Relaxed structures from a DFT study of gaseous P(OH)3; name: trihydroxyphosphine

They can include metastable forms and fragments. An ion may have rearranged or come apart. Learned potentials proposed many of the starting structures.

The neutral form of P(OH)3 (3 H, 3 O and 1 P atoms, singlet), relaxed in ωB97X-D3(BJ):
7
pbc="F F F"
P -0.572 -0.322 -0.324
O -0.451 -1.053 1.111
H 0.137 -0.584 1.718
O 0.994 -0.222 -0.824
H 1.183 -0.892 -1.489
O -0.674 1.207 0.253
H -0.619 1.866 -0.446

The cation of P(OH)3 (3 H, 3 O and 1 P atoms, charge +1, doublet), relaxed in ωB97X-D3(BJ):
7
pbc="F F F"
P -0.349 -0.108 -0.036
O 0.344 -0.883 1.118
H -0.01 -0.841 2.021
O 0.442 -0.369 -1.347
H 0.52 -1.269 -1.705
O -0.284 1.41 0.282
H -0.664 2.06 -0.332

The anion of P(OH)3 (3 H, 3 O and 1 P atoms, charge -1, doublet), relaxed in ωB97X-D3(BJ):
7
pbc="F F F"
P -1.677 -0.938 0.141
O -0.628 -0.578 1.218
H 0.671 0.272 0.712
O 1.42 0.723 0.215
H 1.95 -0.015 -0.097
O -1.284 0.039 -1.192
H -0.452 0.497 -0.998
